Relaxed structures from a DFT study of CH2 adsorbed on Al-terminated RuAl(100)

They can include metastable forms and reference structures, such as a clean host or a free molecule. Learned potentials proposed many of the starting structures, and made any amorphous part.

A slab (Al48CH2Ru36), relaxed in rev-vdW-DF2 with the first 48 atoms held:
87
Lattice="10.7907 0 0 -4.1503 9.9606 0 0 0 25" pbc="T T F"
Al 0 0 6
Al 4.15 0.83 6
Al 8.3 1.66 6
Al 1.66 2.49 6
Al 5.81 3.32 6
Al -0.83 4.15 6
Al 3.32 4.98 6
Al 7.471 5.81 6
Al 0.83 6.64 6
Al 4.98 7.471 6
Al -1.66 8.3 6
Al 2.49 9.131 6
Ru 2.075 0.415 7.496
Ru 6.225 1.245 7.496
Ru -0.415 2.075 7.496
Ru 3.735 2.905 7.496
Ru 7.886 3.735 7.496
Ru 1.245 4.565 7.496
Ru 5.395 5.395 7.496
Ru -1.245 6.225 7.496
Ru 2.905 7.056 7.496
Ru 7.055 7.886 7.496
Ru 0.415 8.716 7.496
Ru 4.565 9.546 7.496
Al 0 0 8.993
Al 4.15 0.83 8.993
Al 8.3 1.66 8.993
Al 1.66 2.49 8.993
Al 5.81 3.32 8.993
Al -0.83 4.15 8.993
Al 3.32 4.98 8.993
Al 7.471 5.81 8.993
Al 0.83 6.64 8.993
Al 4.98 7.471 8.993
Al -1.66 8.3 8.993
Al 2.49 9.131 8.993
Ru 2.075 0.415 10.489
Ru 6.225 1.245 10.489
Ru -0.415 2.075 10.489
Ru 3.735 2.905 10.489
Ru 7.886 3.735 10.489
Ru 1.245 4.565 10.489
Ru 5.395 5.395 10.489
Ru -1.245 6.225 10.489
Ru 2.905 7.056 10.489
Ru 7.055 7.886 10.489
Ru 0.415 8.716 10.489
Ru 4.565 9.546 10.489
Al 0.001 -0.001 11.966
Al 4.15 0.83 11.988
Al 8.3 1.661 11.966
Al 1.674 2.467 11.963
Al 5.798 3.329 11.981
Al -0.857 4.154 11.963
Al 3.347 4.962 11.986
Al 7.471 5.81 11.988
Al 0.803 6.658 11.986
Al 5.007 7.466 11.963
Al -1.647 8.292 11.981
Al 2.476 9.154 11.963
Ru 1.241 4.559 13.412
Ru 2.909 7.061 13.412
Ru 2.078 0.408 13.523
Ru 6.223 1.252 13.523
Ru -0.416 2.074 13.531
Ru 7.878 3.735 13.523
Ru 7.063 7.886 13.523
Ru 4.566 9.547 13.531
Ru 3.721 2.939 13.586
Ru 5.358 5.395 13.587
Ru -1.208 6.225 13.588
Ru 0.429 8.681 13.586
Al 4.15 0.83 14.79
Al 8.29 1.667 14.793
Al 1.651 2.509 14.778
Al 5.81 3.32 14.818
Al -0.809 4.148 14.778
Al 7.47 5.81 14.791
Al 4.96 7.472 14.778
Al -1.66 8.301 14.818
Al 2.5 9.112 14.778
Al -4.14 9.954 14.793
Al 3.219 5.048 15.025
Al 0.932 6.573 15.026
C 2.077 5.812 16.514
H 2.577 6.567 17.148
H 1.576 5.06 17.151

A slab (Al48CH2Ru36), relaxed in rev-vdW-DF2 with the first 48 atoms held:
87
Lattice="10.7907 0 0 -4.1503 9.9606 0 0 0 25" pbc="T T F"
Al 0 0 6
Al 4.15 0.83 6
Al 8.3 1.66 6
Al 1.66 2.49 6
Al 5.81 3.32 6
Al -0.83 4.15 6
Al 3.32 4.98 6
Al 7.471 5.81 6
Al 0.83 6.64 6
Al 4.98 7.471 6
Al -1.66 8.3 6
Al 2.49 9.131 6
Ru 2.075 0.415 7.496
Ru 6.225 1.245 7.496
Ru -0.415 2.075 7.496
Ru 3.735 2.905 7.496
Ru 7.886 3.735 7.496
Ru 1.245 4.565 7.496
Ru 5.395 5.395 7.496
Ru -1.245 6.225 7.496
Ru 2.905 7.056 7.496
Ru 7.055 7.886 7.496
Ru 0.415 8.716 7.496
Ru 4.565 9.546 7.496
Al 0 0 8.993
Al 4.15 0.83 8.993
Al 8.3 1.66 8.993
Al 1.66 2.49 8.993
Al 5.81 3.32 8.993
Al -0.83 4.15 8.993
Al 3.32 4.98 8.993
Al 7.471 5.81 8.993
Al 0.83 6.64 8.993
Al 4.98 7.471 8.993
Al -1.66 8.3 8.993
Al 2.49 9.131 8.993
Ru 2.075 0.415 10.489
Ru 6.225 1.245 10.489
Ru -0.415 2.075 10.489
Ru 3.735 2.905 10.489
Ru 7.886 3.735 10.489
Ru 1.245 4.565 10.489
Ru 5.395 5.395 10.489
Ru -1.245 6.225 10.489
Ru 2.905 7.056 10.489
Ru 7.055 7.886 10.489
Ru 0.415 8.716 10.489
Ru 4.565 9.546 10.489
Al 10.777 0.024 11.962
Al 4.151 0.83 11.966
Al 8.3 1.66 11.988
Al 1.659 2.491 11.966
Al 5.824 3.297 11.963
Al -0.843 4.159 11.981
Al 3.293 4.985 11.963
Al 7.498 5.792 11.986
Al 0.83 6.641 11.988
Al 4.953 7.488 11.986
Al -1.633 8.296 11.963
Al 2.503 9.122 11.981
Ru 5.392 5.39 13.412
Ru 7.059 7.892 13.411
Ru 2.076 0.416 13.531
Ru 6.228 1.238 13.522
Ru -0.418 2.082 13.523
Ru 3.734 2.904 13.532
Ru 1.238 4.565 13.522
Ru 0.423 8.716 13.523
Ru 7.871 3.77 13.588
Ru -1.282 6.226 13.587
Ru 2.942 7.056 13.588
Ru 4.58 9.511 13.587
Al 4.161 0.823 14.793
Al 8.3 1.66 14.79
Al 1.649 2.497 14.793
Al 5.801 3.338 14.778
Al -0.83 4.151 14.818
Al 3.341 4.979 14.778
Al 0.83 6.64 14.791
Al -1.681 8.303 14.777
Al 2.491 9.132 14.818
Al -4.14 9.943 14.778
Al 7.37 5.879 15.026
Al 5.082 7.404 15.026
C 6.229 6.646 16.514
H 6.734 7.402 17.146
H 5.729 5.897 17.156
